Relaxed structures from a DFT study of CH2CNHCH2 adsorbed on Co/Si-terminated CoSi(100)

They can include metastable forms and reference structures, such as a clean host or a free molecule. Learned potentials proposed many of the starting structures, and made any amorphous part.

A slab (C3Co48H5NSi48), relaxed in rev-vdW-DF2 with the first 48 atoms held:
105
Lattice="12.4992 0 0 -3.1248 9.3744 0 0 0 25" pbc="T T F"
Co 0 2.219 6
Co 6.25 2.219 6
Co 3.125 5.344 6
Co 9.374 5.344 6
Co 0 8.469 6
Co 6.25 8.469 6
Si 0.983 0 6.055
Si 7.232 0 6.055
Si 4.107 3.125 6.055
Si 10.357 3.125 6.055
Si 0.983 6.25 6.055
Si 7.232 6.25 6.055
Si 4.687 0.58 6.874
Si 10.937 0.58 6.874
Co 2.468 1.562 6.929
Co 8.718 1.562 6.929
Si 1.562 3.704 6.874
Si 7.812 3.704 6.874
Co -0.657 4.687 6.929
Co 5.593 4.687 6.929
Si -1.562 6.829 6.874
Si 4.687 6.829 6.874
Co 2.468 7.812 6.929
Co 8.718 7.812 6.929
Co 4.687 2.468 8.21
Co 10.937 2.468 8.21
Co 1.562 5.593 8.21
Co 7.812 5.593 8.21
Co -1.562 8.718 8.21
Co 4.687 8.718 8.21
Si 0.58 1.562 8.264
Si 6.829 1.562 8.264
Si 3.704 4.687 8.264
Si 9.954 4.687 8.264
Si 0.58 7.812 8.264
Si 6.829 7.812 8.264
Co 5.344 0 9.139
Co 11.594 0 9.139
Si 3.125 0.983 9.084
Si 9.374 0.983 9.084
Co 2.219 3.125 9.139
Co 8.469 3.125 9.139
Si 0 4.107 9.084
Si 6.25 4.107 9.084
Co -0.906 6.25 9.139
Co 5.344 6.25 9.139
Si 3.125 7.232 9.084
Si 9.374 7.232 9.084
Co 0.017 2.216 10.428
Co 6.267 2.213 10.419
Co 3.137 5.349 10.425
Co 9.383 5.339 10.426
Co 0.017 8.477 10.421
Co 6.264 8.463 10.424
Si 0.987 0.002 10.492
Si 4.104 3.123 10.482
Si 10.36 3.123 10.494
Si 7.231 6.246 10.495
Si 0.987 6.251 10.486
Si 4.111 9.37 10.488
Si 4.718 0.563 11.309
Si 10.941 0.569 11.303
Co 8.741 1.533 11.305
Si 1.576 3.697 11.324
Si 7.818 3.691 11.302
Co -0.645 4.667 11.306
Co 5.602 4.656 11.306
Si -1.557 6.816 11.301
Si 4.693 6.812 11.309
Co 2.477 7.806 11.334
Co 8.736 7.785 11.311
Co 2.479 1.549 11.362
Co 4.702 2.466 12.567
Co 10.992 2.496 12.619
Co 1.599 5.619 12.602
Co 7.85 5.605 12.613
Co -1.518 8.72 12.603
Co 4.737 8.73 12.601
Si 0.604 1.548 12.8
Si 6.841 1.53 12.813
Si 3.712 4.638 12.84
Si 9.975 4.666 12.845
Si 0.624 7.776 12.849
Si 6.857 7.787 12.843
Co 8.448 3.061 13.406
Co -0.919 6.198 13.418
Co 5.331 6.175 13.409
Co 8.459 9.325 13.405
Si 3.22 0.802 13.49
Si 9.467 0.944 13.473
Si 6.33 4.035 13.458
Si 0.081 4.1 13.472
Si 3.229 7.183 13.489
Si 9.461 7.194 13.472
Co 2.248 9.291 13.522
Co 2.164 3.096 13.569
C 3.064 1.487 15.229
C 5.34 0.565 15.422
H 0.986 1.891 15.541
C 1.974 2.362 15.527
H 6.284 1.102 15.621
N 4.232 1.424 15.869
H 2.215 9.024 16.041
H 2.11 3.084 16.347
H 4.381 2.007 16.698

A slab (C3Co48H5NSi48), relaxed in rev-vdW-DF2 with the first 48 atoms held:
105
Lattice="12.4992 0 0 -3.1248 9.3744 0 0 0 25" pbc="T T F"
Co 0 2.219 6
Co 6.25 2.219 6
Co 3.125 5.344 6
Co 9.374 5.344 6
Co 0 8.469 6
Co 6.25 8.469 6
Si 0.983 0 6.055
Si 7.232 0 6.055
Si 4.107 3.125 6.055
Si 10.357 3.125 6.055
Si 0.983 6.25 6.055
Si 7.232 6.25 6.055
Si 4.687 0.58 6.874
Si 10.937 0.58 6.874
Co 2.468 1.562 6.929
Co 8.718 1.562 6.929
Si 1.562 3.704 6.874
Si 7.812 3.704 6.874
Co -0.657 4.687 6.929
Co 5.593 4.687 6.929
Si -1.562 6.829 6.874
Si 4.687 6.829 6.874
Co 2.468 7.812 6.929
Co 8.718 7.812 6.929
Co 4.687 2.468 8.21
Co 10.937 2.468 8.21
Co 1.562 5.593 8.21
Co 7.812 5.593 8.21
Co -1.562 8.718 8.21
Co 4.687 8.718 8.21
Si 0.58 1.562 8.264
Si 6.829 1.562 8.264
Si 3.704 4.687 8.264
Si 9.954 4.687 8.264
Si 0.58 7.812 8.264
Si 6.829 7.812 8.264
Co 5.344 0 9.139
Co 11.594 0 9.139
Si 3.125 0.983 9.084
Si 9.374 0.983 9.084
Co 2.219 3.125 9.139
Co 8.469 3.125 9.139
Si 0 4.107 9.084
Si 6.25 4.107 9.084
Co -0.906 6.25 9.139
Co 5.344 6.25 9.139
Si 3.125 7.232 9.084
Si 9.374 7.232 9.084
Co 0.012 2.216 10.423
Co 6.262 2.232 10.429
Co 3.138 5.348 10.417
Co 9.386 5.343 10.423
Co 0.01 8.465 10.427
Co 6.262 8.472 10.416
Si 4.112 3.133 10.495
Si 10.358 3.122 10.494
Si 7.224 6.244 10.511
Si 0.984 6.253 10.496
Si -2.143 9.37 10.496
Si 4.103 9.369 10.497
Si 4.69 0.583 11.29
Si 10.948 0.561 11.301
Co 2.483 1.541 11.302
Co 8.737 1.521 11.304
Si 1.564 3.694 11.297
Si 7.828 3.683 11.306
Co -0.644 4.66 11.308
Si -1.557 6.818 11.304
Si 4.689 6.837 11.287
Co 2.481 7.782 11.342
Co 8.728 7.776 11.318
Co 5.617 4.663 11.351
Co 4.742 2.507 12.607
Co 10.999 2.48 12.606
Co 1.616 5.602 12.594
Co 7.847 5.571 12.617
Co -1.516 8.735 12.613
Co 4.721 8.733 12.605
Si 3.728 4.69 12.8
Si 9.988 4.673 12.846
Si 0.614 7.794 12.841
Si 0.623 1.546 12.853
Si 6.866 1.567 12.864
Si 6.859 7.776 12.894
Co 8.527 3.038 13.38
Co 2.222 3.078 13.399
Co -0.905 6.196 13.408
Co 5.356 6.171 13.409
Co 8.476 9.316 13.398
Co 2.202 9.366 13.361
Si 9.483 0.908 13.456
Si 3.225 0.965 13.451
Si 0.108 4.073 13.464
Si 9.461 7.181 13.471
Si 6.397 4.002 13.649
Si 3.24 7.224 13.624
C 5.026 5.565 15.143
C 5.895 4.41 15.502
C 3.009 6.883 15.531
H 1.993 6.532 15.766
N 3.987 5.87 15.912
H 6.829 4.745 15.981
H 5.417 3.62 16.113
H 3.195 7.82 16.087
H 3.834 5.348 16.781

A slab (C3Co48H5NSi48), relaxed in rev-vdW-DF2 with the first 48 atoms held:
105
Lattice="12.4992 0 0 -3.1248 9.3744 0 0 0 25" pbc="T T F"
Co 0 2.219 6
Co 6.25 2.219 6
Co 3.125 5.344 6
Co 9.374 5.344 6
Co 0 8.469 6
Co 6.25 8.469 6
Si 0.983 0 6.055
Si 7.232 0 6.055
Si 4.107 3.125 6.055
Si 10.357 3.125 6.055
Si 0.983 6.25 6.055
Si 7.232 6.25 6.055
Si 4.687 0.58 6.874
Si 10.937 0.58 6.874
Co 2.468 1.562 6.929
Co 8.718 1.562 6.929
Si 1.562 3.704 6.874
Si 7.812 3.704 6.874
Co -0.657 4.687 6.929
Co 5.593 4.687 6.929
Si -1.562 6.829 6.874
Si 4.687 6.829 6.874
Co 2.468 7.812 6.929
Co 8.718 7.812 6.929
Co 4.687 2.468 8.21
Co 10.937 2.468 8.21
Co 1.562 5.593 8.21
Co 7.812 5.593 8.21
Co -1.562 8.718 8.21
Co 4.687 8.718 8.21
Si 0.58 1.562 8.264
Si 6.829 1.562 8.264
Si 3.704 4.687 8.264
Si 9.954 4.687 8.264
Si 0.58 7.812 8.264
Si 6.829 7.812 8.264
Co 5.344 0 9.139
Co 11.594 0 9.139
Si 3.125 0.983 9.084
Si 9.374 0.983 9.084
Co 2.219 3.125 9.139
Co 8.469 3.125 9.139
Si 0 4.107 9.084
Si 6.25 4.107 9.084
Co -0.906 6.25 9.139
Co 5.344 6.25 9.139
Si 3.125 7.232 9.084
Si 9.374 7.232 9.084
Co 0.014 2.213 10.424
Co 6.266 2.228 10.421
Co 3.142 5.341 10.428
Co 9.392 5.338 10.419
Co 0.009 8.464 10.426
Co 6.262 8.475 10.425
Si 7.237 0.002 10.486
Si 4.112 3.127 10.492
Si 10.361 3.121 10.488
Si 0.986 6.248 10.494
Si 7.229 6.248 10.482
Si -2.143 9.372 10.495
Si 4.692 0.567 11.302
Si 10.943 0.563 11.309
Co 2.486 1.536 11.311
Co 8.727 1.557 11.335
Si 1.567 3.694 11.303
Si 7.843 3.688 11.308
Co -0.633 4.658 11.305
Si -1.557 6.816 11.302
Si 4.7 6.823 11.323
Co 2.48 7.793 11.306
Co 8.727 7.781 11.306
Co 5.603 4.675 11.361
Co 4.731 2.471 12.604
Co 10.986 2.481 12.602
Co 1.617 5.621 12.62
Co 7.826 5.591 12.566
Co -1.524 8.731 12.613
Co 4.724 8.744 12.602
Si 0.607 1.538 12.843
Si 6.874 1.527 12.849
Si 3.729 4.674 12.8
Si 9.966 4.655 12.812
Si 0.6 7.791 12.845
Si 6.836 7.764 12.839
Co 2.209 3.076 13.405
Co -0.927 6.186 13.406
Co 2.205 9.324 13.418
Co 8.456 9.3 13.409
Si 3.211 0.945 13.472
Si 9.479 0.935 13.489
Co 8.497 3.044 13.521
Si 6.344 3.928 13.491
Si 0.092 4.07 13.473
Si 3.206 7.226 13.472
Si 9.454 7.16 13.458
Co 5.288 6.222 13.569
C 6.188 4.617 15.227
C 8.467 3.701 15.419
H 4.111 5.018 15.543
C 5.098 5.491 15.526
H 9.409 4.243 15.614
N 7.357 4.558 15.867
H 8.473 2.788 16.041
H 5.235 6.215 16.343
H 7.507 5.145 16.691

A slab (C3Co48H5NSi48), relaxed in rev-vdW-DF2 with the first 48 atoms held:
105
Lattice="12.4992 0 0 -3.1248 9.3744 0 0 0 25" pbc="T T F"
Co 0 2.219 6
Co 6.25 2.219 6
Co 3.125 5.344 6
Co 9.374 5.344 6
Co 0 8.469 6
Co 6.25 8.469 6
Si 0.983 0 6.055
Si 7.232 0 6.055
Si 4.107 3.125 6.055
Si 10.357 3.125 6.055
Si 0.983 6.25 6.055
Si 7.232 6.25 6.055
Si 4.687 0.58 6.874
Si 10.937 0.58 6.874
Co 2.468 1.562 6.929
Co 8.718 1.562 6.929
Si 1.562 3.704 6.874
Si 7.812 3.704 6.874
Co -0.657 4.687 6.929
Co 5.593 4.687 6.929
Si -1.562 6.829 6.874
Si 4.687 6.829 6.874
Co 2.468 7.812 6.929
Co 8.718 7.812 6.929
Co 4.687 2.468 8.21
Co 10.937 2.468 8.21
Co 1.562 5.593 8.21
Co 7.812 5.593 8.21
Co -1.562 8.718 8.21
Co 4.687 8.718 8.21
Si 0.58 1.562 8.264
Si 6.829 1.562 8.264
Si 3.704 4.687 8.264
Si 9.954 4.687 8.264
Si 0.58 7.812 8.264
Si 6.829 7.812 8.264
Co 5.344 0 9.139
Co 11.594 0 9.139
Si 3.125 0.983 9.084
Si 9.374 0.983 9.084
Co 2.219 3.125 9.139
Co 8.469 3.125 9.139
Si 0 4.107 9.084
Si 6.25 4.107 9.084
Co -0.906 6.25 9.139
Co 5.344 6.25 9.139
Si 3.125 7.232 9.084
Si 9.374 7.232 9.084
Co 0.011 2.235 10.43
Co 6.258 2.212 10.427
Co 3.139 5.347 10.425
Co 9.39 5.343 10.424
Co 0.012 8.464 10.407
Co 6.268 8.465 10.424
Si 0.983 0.015 10.475
Si 7.236 0.003 10.487
Si 4.104 3.112 10.501
Si 10.357 3.136 10.507
Si 0.987 6.24 10.484
Si 7.236 6.242 10.495
Si 4.691 0.553 11.332
Si 10.942 0.578 11.303
Co 2.474 1.54 11.319
Co 8.735 1.536 11.308
Si 1.563 3.693 11.32
Si 7.822 3.688 11.302
Co 5.611 4.646 11.309
Co -0.654 4.696 11.346
Si -1.556 6.819 11.317
Si 4.71 6.806 11.302
Co 2.504 7.788 11.318
Co 8.732 7.791 11.299
Co 4.695 2.433 12.611
Co 10.989 2.492 12.622
Co 1.621 5.606 12.602
Co 7.87 5.599 12.612
Co 4.742 8.723 12.595
Co -1.527 8.758 12.56
Si 0.597 7.792 12.687
Si 6.864 7.792 12.844
Si 6.85 1.511 12.857
Si 0.608 1.557 12.875
Si 3.752 4.642 12.86
Si 10.017 4.689 12.906
Co 2.204 3.082 13.431
Co 8.461 3.07 13.398
Co 5.365 6.171 13.396
Si 9.443 7.208 13.435
Co 8.463 9.324 13.408
Si 9.465 0.947 13.472
Si 6.339 4.027 13.462
Si 0.09 4.119 13.51
Si 3.259 7.141 13.47
Co 2.271 9.217 13.488
Si 3.13 0.926 13.634
Co -0.887 6.305 13.559
C 0.87 9.363 15.082
C 5.284 0.492 15.422
H 5.434 1.573 15.443
C -0.687 7.423 15.373
H -1.549 8.086 15.47
N 0.498 8.129 15.624
H 1.297 7.554 15.909
H -0.76 6.546 16.03
H 2.759 9.315 16.158

A slab (C3Co48H5NSi48), relaxed in rev-vdW-DF2 with the first 48 atoms held:
105
Lattice="12.4992 0 0 -3.1248 9.3744 0 0 0 25" pbc="T T F"
Co 0 2.219 6
Co 6.25 2.219 6
Co 3.125 5.344 6
Co 9.374 5.344 6
Co 0 8.469 6
Co 6.25 8.469 6
Si 0.983 0 6.055
Si 7.232 0 6.055
Si 4.107 3.125 6.055
Si 10.357 3.125 6.055
Si 0.983 6.25 6.055
Si 7.232 6.25 6.055
Si 4.687 0.58 6.874
Si 10.937 0.58 6.874
Co 2.468 1.562 6.929
Co 8.718 1.562 6.929
Si 1.562 3.704 6.874
Si 7.812 3.704 6.874
Co -0.657 4.687 6.929
Co 5.593 4.687 6.929
Si -1.562 6.829 6.874
Si 4.687 6.829 6.874
Co 2.468 7.812 6.929
Co 8.718 7.812 6.929
Co 4.687 2.468 8.21
Co 10.937 2.468 8.21
Co 1.562 5.593 8.21
Co 7.812 5.593 8.21
Co -1.562 8.718 8.21
Co 4.687 8.718 8.21
Si 0.58 1.562 8.264
Si 6.829 1.562 8.264
Si 3.704 4.687 8.264
Si 9.954 4.687 8.264
Si 0.58 7.812 8.264
Si 6.829 7.812 8.264
Co 5.344 0 9.139
Co 11.594 0 9.139
Si 3.125 0.983 9.084
Si 9.374 0.983 9.084
Co 2.219 3.125 9.139
Co 8.469 3.125 9.139
Si 0 4.107 9.084
Si 6.25 4.107 9.084
Co -0.906 6.25 9.139
Co 5.344 6.25 9.139
Si 3.125 7.232 9.084
Si 9.374 7.232 9.084
Co 0.008 2.218 10.423
Co 6.267 2.213 10.418
Co 3.139 5.348 10.423
Co 9.385 5.337 10.428
Co 0.015 8.477 10.424
Co 6.266 8.468 10.427
Si 0.983 0.002 10.495
Si 7.235 0 10.489
Si 4.107 3.119 10.475
Si 10.356 3.122 10.498
Si 7.234 6.246 10.496
Si 0.989 6.253 10.485
Si 4.703 0.548 11.339
Si 10.943 0.574 11.306
Co 8.732 1.532 11.318
Co 2.464 1.555 11.331
Si 1.577 3.702 11.314
Si 7.813 3.686 11.307
Co -0.64 4.661 11.313
Co 5.603 4.655 11.296
Si -1.557 6.814 11.298
Si 4.699 6.816 11.304
Co 2.489 7.804 11.326
Co 8.74 7.788 11.311
Co 4.701 2.453 12.556
Co 10.995 2.498 12.624
Co 1.604 5.627 12.6
Co 7.851 5.603 12.613
Co -1.513 8.725 12.613
Co 4.742 8.734 12.604
Si 0.614 1.56 12.847
Si 3.726 4.657 12.834
Si 0.611 7.801 12.799
Si 6.863 7.787 12.844
Si 6.824 1.516 12.85
Si 9.976 4.665 12.852
Co 8.442 3.06 13.414
Co -0.912 6.199 13.407
Co 5.338 6.182 13.403
Co 8.464 9.327 13.407
Si 3.104 0.919 13.538
Si 9.475 0.944 13.472
Co 2.259 3.054 13.519
Si 6.314 4.045 13.459
Si 0.116 4.092 13.467
Si 3.245 7.167 13.495
Si 9.467 7.19 13.467
Co 2.262 9.235 13.561
C 3.888 0.854 15.256
C 2.945 3.114 15.414
H 1.184 8.163 15.618
C 1.652 9.151 15.552
H 3.404 4.083 15.664
N 3.87 2.053 15.837
H 2.01 3.018 15.998
H 2.407 9.312 16.335
H 4.532 2.259 16.589
